Relaxed structures from a DFT study of the bcc W(001) / 8.3 Cl atoms per nm² / bcc W(001) junction

They can include metastable forms and reference structures, such as a clean host or a free molecule. Learned potentials proposed many of the starting structures, and made any amorphous part.

The stack (Cl5W85), relaxed in r2SCAN under constraints:
90
Lattice="7.0861 0 0 2.8344 8.5033 0 0 0 37" pbc="T T F"
W 4.96 0.709 6.5
W 0.709 2.126 6.5
W 3.543 3.543 6.5
W 6.377 4.96 6.5
W 2.126 6.377 6.5
W 4.96 7.795 6.5
W 0 0 8.084
W 2.834 1.417 8.084
W 5.669 2.834 8.084
W 1.417 4.252 8.084
W 4.252 5.669 8.084
W 7.086 7.086 8.084
W 4.96 0.709 9.669
W 0.709 2.126 9.669
W 3.543 3.543 9.669
W 6.377 4.96 9.669
W 2.126 6.377 9.669
W 4.96 7.795 9.669
W 7.079 0.006 11.236
W 2.833 1.422 11.244
W 4.252 5.663 11.246
W 7.086 7.086 11.246
W 5.673 2.833 11.262
W 1.419 4.243 11.261
W 4.959 0.703 12.828
W 0.709 2.118 12.841
W 3.55 3.53 12.839
W 6.379 4.959 12.823
W 2.13 6.369 12.788
W 4.937 7.833 12.801
W 7.036 7.102 14.344
W 7.07 0.003 14.371
W 1.42 4.232 14.428
W 4.257 5.695 14.38
W 2.86 1.437 14.474
W 5.69 2.831 14.461
W 9.117 6.355 15.775
W 4.988 0.772 15.991
W 3.585 3.55 16.021
W 6.493 4.758 16.031
W 0.72 2.043 16.056
Cl 5.48 6.878 16.173
Cl 1.065 0.297 17.716
W 3.026 1.659 17.716
W 5.705 2.873 17.716
W 1.409 4.175 17.716
Cl 3.336 5.772 17.716
Cl 8.009 7.537 17.716
Cl 5.48 6.878 19.258
W 4.988 0.772 19.44
W 0.72 2.043 19.375
W 3.585 3.55 19.41
W 6.493 4.758 19.4
W 9.117 6.355 19.656
W 2.86 1.437 20.957
W 5.69 2.831 20.97
W 1.42 4.232 21.003
W 7.07 0.003 21.06
W 4.258 5.695 21.051
W 7.036 7.102 21.087
W 4.959 0.703 22.603
W 0.709 2.118 22.59
W 3.551 3.529 22.592
W 6.38 4.959 22.608
W 2.13 6.369 22.643
W 4.937 7.833 22.63
W 7.08 0.006 24.195
W 2.833 1.422 24.187
W 5.674 2.833 24.169
W 1.419 4.243 24.17
W 4.252 5.663 24.185
W 7.087 7.086 24.185
W 4.961 0.708 25.762
W 0.709 2.125 25.762
W 3.544 3.543 25.762
W 6.378 4.96 25.762
W 2.126 6.377 25.762
W 4.961 7.794 25.762
W 0.001 0 27.346
W 2.835 1.417 27.346
W 5.669 2.834 27.346
W 1.418 4.251 27.346
W 4.252 5.668 27.346
W 7.087 7.086 27.346
W 4.961 0.708 28.931
W 0.709 2.125 28.931
W 3.544 3.543 28.931
W 6.378 4.96 28.931
W 2.126 6.377 28.931
W 4.961 7.794 28.931

The stack (Cl5W84), relaxed in r2SCAN under constraints:
89
Lattice="7.0861 0 0 2.8344 8.5033 0 0 0 37" pbc="T T F"
W 4.96 0.709 6.5
W 0.709 2.126 6.5
W 3.543 3.543 6.5
W 6.377 4.96 6.5
W 2.126 6.377 6.5
W 4.96 7.795 6.5
W 0 0 8.084
W 2.834 1.417 8.084
W 5.669 2.834 8.084
W 1.417 4.252 8.084
W 4.252 5.669 8.084
W 7.086 7.086 8.084
W 4.96 0.709 9.669
W 0.709 2.126 9.669
W 3.543 3.543 9.669
W 6.377 4.96 9.669
W 2.126 6.377 9.669
W 4.96 7.795 9.669
W 2.835 1.421 11.25
W 4.254 5.665 11.242
W 7.092 7.082 11.236
W 0 -0.001 11.25
W 5.669 2.84 11.258
W 8.5 4.253 11.256
W 4.958 0.712 12.8
W 0.708 2.122 12.822
W 3.541 3.555 12.828
W 6.378 4.969 12.836
W 9.214 6.388 12.833
W 4.98 7.763 12.806
W 0.036 0 14.375
W 2.845 1.388 14.403
W 5.662 2.838 14.423
W 8.483 4.247 14.429
W 7.106 7.089 14.365
W 4.226 5.656 14.455
W 5.027 0.742 15.856
W 7.694 2.306 16.008
W 3.511 3.539 15.984
W 6.377 5.039 16.026
W 9.182 6.325 15.998
Cl 1.655 0.216 16.204
W 8.46 4.191 17.63
W 5.68 2.89 17.651
W 4.09 5.418 17.654
Cl 6.05 6.787 17.723
Cl 8.921 7.975 17.725
Cl 3.932 1.279 18.163
Cl 1.521 0.132 19.197
W 7.64 2.263 19.295
W 3.465 3.463 19.28
W 6.316 4.961 19.301
W 2.075 6.196 19.352
W 5.612 2.738 20.859
W 8.434 4.156 20.859
W 4.16 5.573 20.865
W 2.769 1.327 20.97
W 7.04 6.968 20.998
W 9.816 8.381 20.963
W 4.873 0.625 22.46
W 7.729 2.015 22.469
W 3.478 3.456 22.465
W 6.31 4.86 22.456
W 9.128 6.289 22.488
W 4.889 7.668 22.491
W 8.428 4.147 24.036
W 2.756 1.325 24.068
W 5.589 2.733 24.051
W 4.18 5.568 24.054
W 7.019 6.985 24.079
W 9.841 8.404 24.057
W 4.886 0.609 25.632
W 7.72 2.026 25.632
W 3.468 3.444 25.632
W 6.303 4.861 25.632
W 9.137 6.278 25.632
W 4.886 7.695 25.632
W 2.76 1.318 27.217
W 5.594 2.735 27.217
W 8.429 4.152 27.217
W 4.177 5.57 27.217
W 7.011 6.987 27.217
W 9.846 8.404 27.217
W 4.886 0.609 28.801
W 7.72 2.026 28.801
W 3.468 3.444 28.801
W 6.303 4.861 28.801
W 9.137 6.278 28.801
W 4.886 7.695 28.801

The stack (Cl5W84), relaxed in r2SCAN under constraints:
89
Lattice="7.0861 0 0 2.8344 8.5033 0 0 0 37" pbc="T T F"
W 4.96 0.709 6.5
W 0.709 2.126 6.5
W 3.543 3.543 6.5
W 6.377 4.96 6.5
W 2.126 6.377 6.5
W 4.96 7.795 6.5
W 0 0 8.084
W 2.834 1.417 8.084
W 5.669 2.834 8.084
W 1.417 4.252 8.084
W 4.252 5.669 8.084
W 7.086 7.086 8.084
W 4.96 0.709 9.669
W 0.709 2.126 9.669
W 3.543 3.543 9.669
W 6.377 4.96 9.669
W 2.126 6.377 9.669
W 4.96 7.795 9.669
W 4.255 5.668 11.24
W 7.095 7.086 11.234
W 0 0.001 11.261
W 2.834 1.419 11.25
W 5.669 2.836 11.252
W 8.5 4.253 11.261
W 4.958 0.714 12.81
W 0.712 2.112 12.823
W 3.535 3.559 12.828
W 6.38 4.967 12.825
W 9.213 6.393 12.837
W 4.975 7.762 12.81
W 7.084 7.081 14.31
W 2.838 1.405 14.411
W 5.668 2.859 14.399
W 8.49 4.253 14.443
W 4.236 5.657 14.448
W 2.865 8.484 14.443
W 5.048 0.822 15.879
W 7.696 2.277 15.985
W 3.509 3.514 15.991
W 6.327 4.966 16.033
W 2.117 6.243 16.022
Cl 1.705 0.203 16.251
Cl 7.097 7.232 16.795
W 5.611 2.832 17.605
W 4.085 5.454 17.616
W 8.433 4.157 17.656
Cl 3.865 1.178 18.488
Cl 9.664 8.478 18.505
Cl 5.302 7.1 19.047
W 3.425 3.486 19.238
W 6.342 4.851 19.238
W 7.675 2.135 19.322
W 9.089 6.252 19.287
W 5.621 2.842 20.829
W 8.421 4.214 20.833
W 4.113 5.673 20.808
W 2.773 1.408 20.932
W 6.969 6.999 20.934
W 9.794 8.48 20.944
W 4.881 0.669 22.423
W 7.709 2.092 22.448
W 3.447 3.499 22.415
W 6.281 4.938 22.421
W 9.12 6.344 22.444
W 4.844 7.797 22.457
W 2.734 1.398 24.039
W 5.571 2.803 24.015
W 8.41 4.224 24.007
W 4.16 5.644 24.008
W 6.996 7.059 24.035
W 9.821 8.477 24.039
W 4.866 0.682 25.596
W 7.7 2.099 25.596
W 3.449 3.516 25.596
W 6.283 4.933 25.596
W 9.118 6.351 25.596
W 4.866 7.768 25.596
W 2.74 1.39 27.181
W 5.575 2.808 27.181
W 8.409 4.225 27.181
W 4.157 5.642 27.181
W 6.992 7.059 27.181
W 9.826 8.476 27.181
W 4.866 0.682 28.765
W 7.7 2.099 28.765
W 3.449 3.516 28.765
W 6.283 4.933 28.765
W 9.118 6.351 28.765
W 4.866 7.768 28.765

The stack (Cl5W83), relaxed in r2SCAN under constraints:
88
Lattice="7.0861 0 0 2.8344 8.5033 0 0 0 37" pbc="T T F"
W 4.96 0.709 6.5
W 0.709 2.126 6.5
W 3.543 3.543 6.5
W 6.377 4.96 6.5
W 2.126 6.377 6.5
W 4.96 7.795 6.5
W 0 0 8.084
W 2.834 1.417 8.084
W 5.669 2.834 8.084
W 1.417 4.252 8.084
W 4.252 5.669 8.084
W 7.086 7.086 8.084
W 4.96 0.709 9.669
W 0.709 2.126 9.669
W 3.543 3.543 9.669
W 6.377 4.96 9.669
W 2.126 6.377 9.669
W 4.96 7.795 9.669
W 2.841 1.411 11.212
W 5.662 2.834 11.248
W 8.496 4.255 11.23
W 2.836 8.497 11.245
W 4.243 5.664 11.251
W 7.084 7.079 11.272
W 4.958 0.722 12.815
W 0.708 2.094 12.812
W 3.532 3.553 12.848
W 6.382 4.94 12.835
W 9.213 6.383 12.843
W 4.961 7.786 12.844
W 2.843 1.418 14.253
W 8.473 4.248 14.32
W 0.004 0 14.442
W 5.669 2.804 14.385
W 4.262 5.643 14.455
W 7.078 7.102 14.466
W 4.982 0.584 15.983
W 6.3 5.15 16.005
W 9.202 6.375 15.999
W 4.921 7.87 16.079
Cl 7.319 3.018 16.195
Cl 2.9 1.672 16.624
Cl 2.431 4.5 17.502
W 4.354 5.797 17.59
W 7.03 7.056 17.69
W 9.803 8.307 17.66
Cl 5.306 2.803 18.462
Cl 1.596 2.446 19.114
W 9.102 6.237 19.225
W 4.89 0.536 19.305
W 6.252 4.947 19.284
W 4.862 7.721 19.264
W 4.165 5.579 20.792
W 6.99 6.972 20.836
W 9.776 8.4 20.813
W 2.689 1.274 20.91
W 5.528 2.738 20.92
W 8.37 4.109 20.869
W 4.836 0.596 22.447
W 7.632 2.001 22.445
W 3.428 3.431 22.405
W 6.265 4.841 22.431
W 9.099 6.263 22.407
W 4.842 7.681 22.421
W 2.717 1.296 24.022
W 5.54 2.721 24.023
W 8.376 4.142 24.013
W 4.125 5.547 23.998
W 6.964 6.968 23.998
W 9.799 8.381 24.006
W 4.838 0.592 25.586
W 7.672 2.009 25.586
W 3.421 3.426 25.586
W 6.255 4.843 25.586
W 9.089 6.261 25.586
W 4.838 7.678 25.586
W 2.712 1.3 27.171
W 5.546 2.717 27.171
W 8.381 4.135 27.171
W 4.129 5.552 27.171
W 6.964 6.969 27.171
W 9.798 8.386 27.171
W 4.838 0.592 28.755
W 7.672 2.009 28.755
W 3.421 3.426 28.755
W 6.255 4.843 28.755
W 9.089 6.261 28.755
W 4.838 7.678 28.755

The stack (Cl5W86), relaxed in r2SCAN under constraints:
91
Lattice="7.0861 0 0 2.8344 8.5033 0 0 0 37" pbc="T T F"
W 4.96 0.709 6.5
W 0.709 2.126 6.5
W 3.543 3.543 6.5
W 6.377 4.96 6.5
W 2.126 6.377 6.5
W 4.96 7.795 6.5
W 0 0 8.084
W 2.834 1.417 8.084
W 5.669 2.834 8.084
W 1.417 4.252 8.084
W 4.252 5.669 8.084
W 7.086 7.086 8.084
W 4.96 0.709 9.669
W 0.709 2.126 9.669
W 3.543 3.543 9.669
W 6.377 4.96 9.669
W 2.126 6.377 9.669
W 4.96 7.795 9.669
W 5.669 2.831 11.248
W 4.254 5.675 11.246
W 2.836 1.411 11.251
W 1.419 4.251 11.252
W 7.088 7.088 11.251
W 2.835 8.502 11.252
W 4.964 0.706 12.835
W 0.718 2.119 12.809
W 3.542 3.545 12.82
W 6.37 4.968 12.811
W 9.206 6.378 12.833
W 4.963 7.796 12.843
W 2.836 1.414 14.413
W 5.676 2.838 14.363
W 1.437 4.264 14.41
W 4.246 5.668 14.403
W 7.085 7.074 14.418
W 2.828 8.483 14.428
W 0.73 2.077 15.911
W 3.549 3.596 15.925
W 6.368 5.015 15.912
W 4.99 0.694 16.007
W 4.956 7.787 16.033
W 2.132 6.361 16.059
W 2.727 1.261 17.617
Cl 7.22 3.542 17.636
W 4.23 5.791 17.555
W 7.062 7.138 17.617
Cl 4.772 2.363 17.651
W 2.83 8.475 17.656
Cl 2.511 3.262 19.236
Cl 5 4.344 19.404
Cl 7.379 5.475 19.369
W 2.314 6.566 19.359
W 4.984 7.872 19.39
W 5.009 0.661 19.453
W 7.66 1.933 19.514
W 2.858 1.447 21.012
W 7.056 7.131 21.035
W 4.26 5.752 21.131
W 9.915 8.501 21.059
W 5.673 2.815 21.158
W 8.505 4.269 21.188
W 4.976 7.835 22.637
W 4.96 0.74 22.65
W 7.797 2.149 22.655
W 3.54 3.566 22.69
W 6.375 4.991 22.705
W 9.217 6.4 22.658
W 7.09 0.026 24.233
W 2.843 1.443 24.232
W 7.088 7.116 24.234
W 5.682 2.852 24.261
W 8.508 4.276 24.253
W 4.247 5.706 24.262
W 4.963 0.736 25.818
W 7.798 2.153 25.818
W 3.546 3.571 25.818
W 6.381 4.988 25.818
W 9.215 6.405 25.818
W 4.963 7.822 25.818
W 7.089 0.028 27.403
W 2.838 1.445 27.403
W 5.672 2.862 27.403
W 8.506 4.279 27.403
W 4.255 5.697 27.403
W 7.089 7.114 27.403
W 4.963 0.736 28.987
W 7.798 2.153 28.987
W 3.546 3.571 28.987
W 6.381 4.988 28.987
W 9.215 6.405 28.987
W 4.963 7.822 28.987

The stack (Cl5W84), relaxed in r2SCAN under constraints:
89
Lattice="7.0861 0 0 2.8344 8.5033 0 0 0 37" pbc="T T F"
W 4.96 0.709 6.5
W 0.709 2.126 6.5
W 3.543 3.543 6.5
W 6.377 4.96 6.5
W 2.126 6.377 6.5
W 4.96 7.795 6.5
W 0 0 8.084
W 2.834 1.417 8.084
W 5.669 2.834 8.084
W 1.417 4.252 8.084
W 4.252 5.669 8.084
W 7.086 7.086 8.084
W 4.96 0.709 9.669
W 0.709 2.126 9.669
W 3.543 3.543 9.669
W 6.377 4.96 9.669
W 2.126 6.377 9.669
W 4.96 7.795 9.669
W 7.082 0.005 11.236
W 2.832 1.42 11.237
W 4.254 5.666 11.245
W 7.087 7.088 11.246
W 5.672 2.837 11.258
W 1.42 4.247 11.259
W 4.964 0.707 12.823
W 0.708 2.119 12.836
W 3.547 3.531 12.841
W 6.379 4.96 12.826
W 2.132 6.371 12.796
W 4.94 7.828 12.791
W 7.032 7.103 14.338
W 7.072 0.009 14.377
W 2.861 1.445 14.425
W 1.421 4.226 14.437
W 4.241 5.683 14.386
W 5.691 2.846 14.452
W 9.107 6.345 15.785
W 5.037 0.791 15.938
W 6.496 4.756 16.023
W 0.75 2.064 16.052
W 3.572 3.46 16.078
Cl 5.47 6.869 16.157
Cl 1.458 0.481 17.7
W 5.665 2.818 17.7
W 1.433 4.143 17.7
Cl 3.336 5.846 17.7
Cl 7.942 7.661 17.7
Cl 5.47 6.869 19.242
W 0.75 2.064 19.348
W 3.572 3.459 19.322
W 6.496 4.756 19.377
W 5.037 0.791 19.461
W 9.106 6.344 19.614
W 5.69 2.846 20.948
W 7.071 0.009 21.023
W 2.86 1.444 20.974
W 1.42 4.225 20.963
W 4.24 5.682 21.013
W 7.031 7.103 21.062
W 4.963 0.706 22.577
W 0.707 2.118 22.564
W 3.546 3.53 22.559
W 6.377 4.96 22.574
W 2.131 6.371 22.603
W 4.939 7.828 22.608
W 5.67 2.836 24.142
W 1.418 4.247 24.141
W 7.08 0.005 24.164
W 2.831 1.419 24.163
W 4.252 5.665 24.155
W 7.086 7.087 24.154
W 4.959 0.708 25.731
W 7.793 2.125 25.731
W 3.541 3.542 25.731
W 6.376 4.959 25.731
W 9.21 6.377 25.731
W 4.959 7.794 25.731
W 2.833 1.416 27.315
W 5.667 2.834 27.315
W 8.502 4.251 27.315
W 4.25 5.668 27.315
W 7.084 7.085 27.315
W 9.919 8.502 27.315
W 4.959 0.708 28.9
W 7.793 2.125 28.9
W 3.541 3.542 28.9
W 6.376 4.959 28.9
W 9.21 6.377 28.9
W 4.959 7.794 28.9

The stack (Cl5W83), relaxed in r2SCAN under constraints:
88
Lattice="7.0861 0 0 2.8344 8.5033 0 0 0 37" pbc="T T F"
W 4.96 0.709 6.5
W 0.709 2.126 6.5
W 3.543 3.543 6.5
W 6.377 4.96 6.5
W 2.126 6.377 6.5
W 4.96 7.795 6.5
W 0 0 8.084
W 2.834 1.417 8.084
W 5.669 2.834 8.084
W 1.417 4.252 8.084
W 4.252 5.669 8.084
W 7.086 7.086 8.084
W 4.96 0.709 9.669
W 0.709 2.126 9.669
W 3.543 3.543 9.669
W 6.377 4.96 9.669
W 2.126 6.377 9.669
W 4.96 7.795 9.669
W 7.082 0.002 11.228
W 2.831 1.412 11.246
W 1.421 4.257 11.246
W 4.255 5.667 11.229
W 7.086 7.086 11.241
W 5.669 2.834 11.259
W 4.96 0.7 12.825
W 0.712 2.12 12.84
W 3.539 3.549 12.84
W 6.379 4.968 12.826
W 9.198 6.394 12.836
W 4.974 7.778 12.837
W 0.041 0.026 14.321
W 4.213 5.641 14.322
W 2.878 1.403 14.406
W 5.669 2.833 14.415
W 8.459 4.268 14.408
W 7.083 7.085 14.39
W 4.94 0.746 15.955
W 7.767 2.22 16.001
W 3.571 3.442 16.005
W 6.392 4.917 15.958
Cl 3.029 5.716 16.537
Cl 4.029 8.448 16.556
W 2.846 1.497 17.61
W 5.666 2.829 17.611
W 1.4 4.156 17.615
Cl 5.77 6.522 17.577
Cl 8.377 7.634 17.574
Cl 3.529 7.072 19.105
W 4.94 0.753 19.181
W 7.779 2.133 19.205
W 3.551 3.519 19.206
W 6.39 4.902 19.182
W 2.838 1.402 20.718
W 8.492 4.249 20.72
W 0.004 0.006 20.817
W 5.665 2.827 20.772
W 4.239 5.645 20.818
W 7.082 7.078 20.785
W 4.953 0.694 22.34
W 6.377 4.958 22.341
W 9.185 6.366 22.343
W 4.979 7.789 22.342
W 0.71 2.117 22.351
W 3.534 3.535 22.351
W 2.829 1.407 23.919
W 5.665 2.826 23.917
W 1.416 4.244 23.919
W 4.255 5.656 23.936
W 7.082 7.078 23.926
W 9.91 8.499 23.936
W 4.957 0.7 25.501
W 0.705 2.117 25.501
W 3.539 3.534 25.501
W 6.374 4.952 25.501
W 2.122 6.369 25.501
W 4.957 7.786 25.501
W 2.831 1.409 27.086
W 5.665 2.826 27.086
W 1.414 4.243 27.086
W 4.248 5.66 27.086
W 7.082 7.077 27.086
W 2.831 8.495 27.086
W 4.957 0.7 28.67
W 0.705 2.117 28.67
W 3.539 3.534 28.67
W 6.374 4.952 28.67
W 2.122 6.369 28.67
W 4.957 7.786 28.67

The stack (Cl5W85), relaxed in r2SCAN under constraints:
90
Lattice="7.0861 0 0 2.8344 8.5033 0 0 0 37" pbc="T T F"
W 4.96 0.709 6.5
W 0.709 2.126 6.5
W 3.543 3.543 6.5
W 6.377 4.96 6.5
W 2.126 6.377 6.5
W 4.96 7.795 6.5
W 0 0 8.084
W 2.834 1.417 8.084
W 5.669 2.834 8.084
W 1.417 4.252 8.084
W 4.252 5.669 8.084
W 7.086 7.086 8.084
W 4.96 0.709 9.669
W 0.709 2.126 9.669
W 3.543 3.543 9.669
W 6.377 4.96 9.669
W 2.126 6.377 9.669
W 4.96 7.795 9.669
W 2.845 1.41 11.232
W 5.666 2.833 11.247
W 8.495 4.258 11.207
W 4.246 5.676 11.24
W 0.005 0.007 11.256
W 7.088 7.092 11.268
W 4.951 0.721 12.846
W 0.733 2.118 12.812
W 3.534 3.564 12.812
W 6.377 4.944 12.812
W 2.127 6.381 12.84
W 4.959 7.781 12.861
W 8.497 4.275 14.252
W 2.843 1.401 14.364
W 5.665 2.874 14.361
W 4.252 5.65 14.432
W 7.092 7.07 14.454
W 2.862 8.498 14.46
W 6.358 5.094 15.984
W 4.898 0.49 16.062
Cl 6.935 1.781 16.137
W 2.153 6.318 16.056
W 4.981 7.755 16.053
Cl 3.852 2.704 16.269
Cl 1.366 4.05 16.654
W 4.373 5.72 17.626
W 7.111 7.029 17.728
W 2.871 8.326 17.697
W 2.724 1.18 17.833
Cl 5.745 2.806 18.54
Cl 3.13 4.119 19.029
W 4.941 0.568 19.334
W 6.499 4.91 19.334
W 9.192 6.344 19.286
W 4.987 7.642 19.321
W 0.76 1.857 19.427
W 1.465 4.103 20.936
W 4.322 5.472 20.879
W 7.129 6.958 20.912
W 2.873 8.323 20.907
W 2.864 1.268 20.953
W 5.702 2.68 21.028
W 5.002 0.549 22.519
W 0.741 1.982 22.52
W 3.593 3.363 22.523
W 6.412 4.812 22.508
W 2.173 6.202 22.502
W 4.995 7.639 22.486
W 2.878 1.251 24.108
W 5.716 2.678 24.107
W 1.457 4.093 24.088
W 4.291 5.512 24.086
W 7.129 6.925 24.082
W 2.872 8.341 24.08
W 5.001 0.549 25.669
W 0.75 1.966 25.669
W 3.584 3.384 25.669
W 6.418 4.801 25.669
W 2.167 6.218 25.669
W 5.001 7.635 25.669
W 2.875 1.258 27.253
W 5.71 2.675 27.253
W 1.458 4.092 27.253
W 4.293 5.509 27.253
W 7.127 6.927 27.253
W 2.875 8.344 27.253
W 5.001 0.549 28.838
W 0.75 1.966 28.838
W 3.584 3.384 28.838
W 6.418 4.801 28.838
W 2.167 6.218 28.838
W 5.001 7.635 28.838

The stack (Cl5W82), relaxed in r2SCAN under constraints:
87
Lattice="7.0861 0 0 2.8344 8.5033 0 0 0 37" pbc="T T F"
W 4.96 0.709 6.5
W 0.709 2.126 6.5
W 3.543 3.543 6.5
W 6.377 4.96 6.5
W 2.126 6.377 6.5
W 4.96 7.795 6.5
W 0 0 8.084
W 2.834 1.417 8.084
W 5.669 2.834 8.084
W 1.417 4.252 8.084
W 4.252 5.669 8.084
W 7.086 7.086 8.084
W 4.96 0.709 9.669
W 0.709 2.126 9.669
W 3.543 3.543 9.669
W 6.377 4.96 9.669
W 2.126 6.377 9.669
W 4.96 7.795 9.669
W 2.838 1.41 11.211
W 5.666 2.836 11.223
W 8.499 4.26 11.216
W 0.006 0.003 11.255
W 4.243 5.669 11.253
W 7.089 7.096 11.261
W 4.955 0.707 12.846
W 0.716 2.131 12.813
W 3.558 3.539 12.839
W 6.382 4.967 12.828
W 2.131 6.384 12.854
W 4.944 7.79 12.861
W 1.432 4.268 14.248
W 2.831 1.361 14.262
W 5.695 2.897 14.318
W 7.08 0.004 14.484
W 4.239 5.635 14.471
W 7.07 7.069 14.477
W 6.369 5.095 15.984
W 4.972 7.781 16.046
W 2.152 6.356 16.058
Cl 6.458 1.677 16.252
Cl 3.12 1.469 16.589
Cl 1.401 4.016 16.601
W 4.28 5.75 17.632
W 9.819 8.33 17.646
W 7.081 7.08 17.699
Cl 5.141 3.022 18.46
Cl 1.914 2.681 19.03
W 9.167 6.321 19.235
W 4.882 7.761 19.204
W 4.912 0.594 19.325
W 6.349 5.025 19.268
W 8.455 4.205 20.821
W 4.214 5.657 20.782
W 7.039 7.06 20.83
W 9.836 8.464 20.769
W 2.726 1.363 20.867
W 5.59 2.815 20.894
W 4.888 0.684 22.416
W 7.699 2.084 22.396
W 3.488 3.512 22.385
W 6.319 4.917 22.403
W 9.149 6.342 22.397
W 4.895 7.759 22.394
W 2.772 1.38 23.991
W 5.601 2.803 23.992
W 8.432 4.221 23.981
W 4.183 5.631 23.974
W 7.02 7.052 23.974
W 9.854 8.468 23.973
W 4.894 0.675 25.557
W 7.728 2.092 25.557
W 3.477 3.509 25.557
W 6.311 4.926 25.557
W 9.145 6.343 25.557
W 4.894 7.761 25.557
W 2.768 1.383 27.142
W 5.602 2.8 27.142
W 8.437 4.218 27.142
W 4.185 5.635 27.142
W 7.02 7.052 27.142
W 9.854 8.469 27.142
W 4.894 0.675 28.726
W 7.728 2.092 28.726
W 3.477 3.509 28.726
W 6.311 4.926 28.726
W 9.145 6.343 28.726
W 4.894 7.761 28.726

The stack (Cl5W83), relaxed in r2SCAN under constraints:
88
Lattice="7.0861 0 0 2.8344 8.5033 0 0 0 37" pbc="T T F"
W 4.96 0.709 6.5
W 0.709 2.126 6.5
W 3.543 3.543 6.5
W 6.377 4.96 6.5
W 2.126 6.377 6.5
W 4.96 7.795 6.5
W 0 0 8.084
W 2.834 1.417 8.084
W 5.669 2.834 8.084
W 1.417 4.252 8.084
W 4.252 5.669 8.084
W 7.086 7.086 8.084
W 4.96 0.709 9.669
W 0.709 2.126 9.669
W 3.543 3.543 9.669
W 6.377 4.96 9.669
W 2.126 6.377 9.669
W 4.96 7.795 9.669
W 2.84 1.419 11.235
W 8.505 4.258 11.25
W 2.835 8.501 11.238
W 5.671 2.835 11.256
W 4.254 5.672 11.255
W 7.087 7.088 11.256
W 4.966 0.725 12.838
W 0.729 2.093 12.807
W 3.538 3.544 12.8
W 6.385 4.948 12.82
W 9.209 6.39 12.835
W 4.965 7.803 12.826
W 7.073 0.004 14.445
W 2.829 1.4 14.356
W 5.71 2.827 14.409
W 1.454 4.223 14.418
W 4.25 5.697 14.403
W 7.086 7.096 14.42
W 3.652 3.571 15.844
W 6.307 5.137 15.923
W 4.87 0.638 16.016
W 2.12 6.344 16.022
W 4.934 7.836 16.019
Cl 7.362 3.029 16.263
W 4.28 5.718 17.577
W 7.04 7.05 17.591
W 2.829 8.31 17.571
Cl 3.744 2.083 17.72
Cl 1.716 4.088 18.696
Cl 7.031 1.794 18.963
Cl 5.333 4.241 19.089
W 2.141 6.395 19.241
W 5.044 7.795 19.236
W 4.885 0.565 19.263
W 0.097 0.037 20.802
W 4.365 5.723 20.814
W 7.168 7.045 20.801
W 2.916 1.331 20.944
W 5.712 2.793 20.981
W 1.541 4.268 21.035
W 5.031 0.685 22.425
W 2.219 6.37 22.421
W 5.04 7.786 22.423
W 0.799 2.125 22.458
W 3.625 3.537 22.458
W 6.48 4.948 22.45
W 2.929 1.403 24.048
W 5.761 2.817 24.048
W 4.333 5.656 24.023
W 7.172 7.069 24.017
W 2.926 8.493 24.013
W 1.506 4.249 24.075
W 5.051 0.7 25.605
W 0.799 2.117 25.605
W 3.634 3.534 25.605
W 6.468 4.951 25.605
W 2.217 6.369 25.605
W 5.051 7.786 25.605
W 2.925 1.408 27.189
W 5.76 2.825 27.189
W 1.508 4.243 27.189
W 4.342 5.66 27.189
W 7.177 7.077 27.189
W 2.925 8.494 27.189
W 5.051 0.7 28.774
W 0.799 2.117 28.774
W 3.634 3.534 28.774
W 6.468 4.951 28.774
W 2.217 6.369 28.774
W 5.051 7.786 28.774

The stack (Cl5W83), relaxed in r2SCAN under constraints:
88
Lattice="7.0861 0 0 2.8344 8.5033 0 0 0 37" pbc="T T F"
W 4.96 0.709 6.5
W 0.709 2.126 6.5
W 3.543 3.543 6.5
W 6.377 4.96 6.5
W 2.126 6.377 6.5
W 4.96 7.795 6.5
W 0 0 8.084
W 2.834 1.417 8.084
W 5.669 2.834 8.084
W 1.417 4.252 8.084
W 4.252 5.669 8.084
W 7.086 7.086 8.084
W 4.96 0.709 9.669
W 0.709 2.126 9.669
W 3.543 3.543 9.669
W 6.377 4.96 9.669
W 2.126 6.377 9.669
W 4.96 7.795 9.669
W 7.086 0.003 11.248
W 5.668 2.837 11.248
W 1.417 4.25 11.248
W 7.086 7.084 11.248
W 2.834 1.421 11.254
W 4.252 5.666 11.254
W 4.953 0.716 12.811
W 7.791 2.129 12.833
W 3.543 3.544 12.837
W 6.381 4.958 12.833
W 2.133 6.371 12.81
W 4.96 7.795 12.789
W 7.089 0.011 14.373
W 2.852 1.438 14.426
W 5.67 2.844 14.422
W 1.415 4.244 14.422
W 4.233 5.651 14.426
W 7.083 7.077 14.373
W 4.96 7.796 15.805
W 5.005 0.787 15.907
W 9.166 6.302 15.907
W 7.799 2.197 16.031
W 6.372 4.893 16.03
W 3.542 3.544 16.131
W 5.631 2.876 17.639
W 1.453 4.214 17.638
Cl 8.503 7.797 17.608
Cl 1.45 0.649 17.696
Cl 5.636 6.441 17.695
Cl 3.72 0.088 19.339
W 7.78 2.208 19.346
W 6.387 4.881 19.346
Cl 3.366 7.003 19.339
W 3.541 3.544 19.353
W 5.676 2.81 20.874
W 8.491 4.279 20.874
W 2.843 1.511 20.996
W 4.238 5.578 20.996
W 0.04 0.035 21.067
W 7.04 7.055 21.067
W 7.795 2.146 22.538
W 6.371 4.944 22.538
W 4.984 0.721 22.561
W 3.54 3.545 22.556
W 9.182 6.37 22.561
W 4.957 7.797 22.571
W 2.824 1.421 24.134
W 5.661 2.836 24.119
W 1.418 4.254 24.119
W 4.255 5.67 24.134
W 7.079 0.01 24.155
W 7.086 7.081 24.155
W 4.957 0.711 25.708
W 7.791 2.128 25.708
W 3.54 3.546 25.708
W 6.374 4.963 25.708
W 9.208 6.38 25.708
W 4.957 7.797 25.708
W 7.083 0.003 27.292
W 2.831 1.42 27.292
W 5.665 2.837 27.292
W 8.5 4.254 27.292
W 4.248 5.671 27.292
W 7.083 7.089 27.292
W 4.957 0.711 28.877
W 7.791 2.128 28.877
W 3.54 3.546 28.877
W 6.374 4.963 28.877
W 9.208 6.38 28.877
W 4.957 7.797 28.877
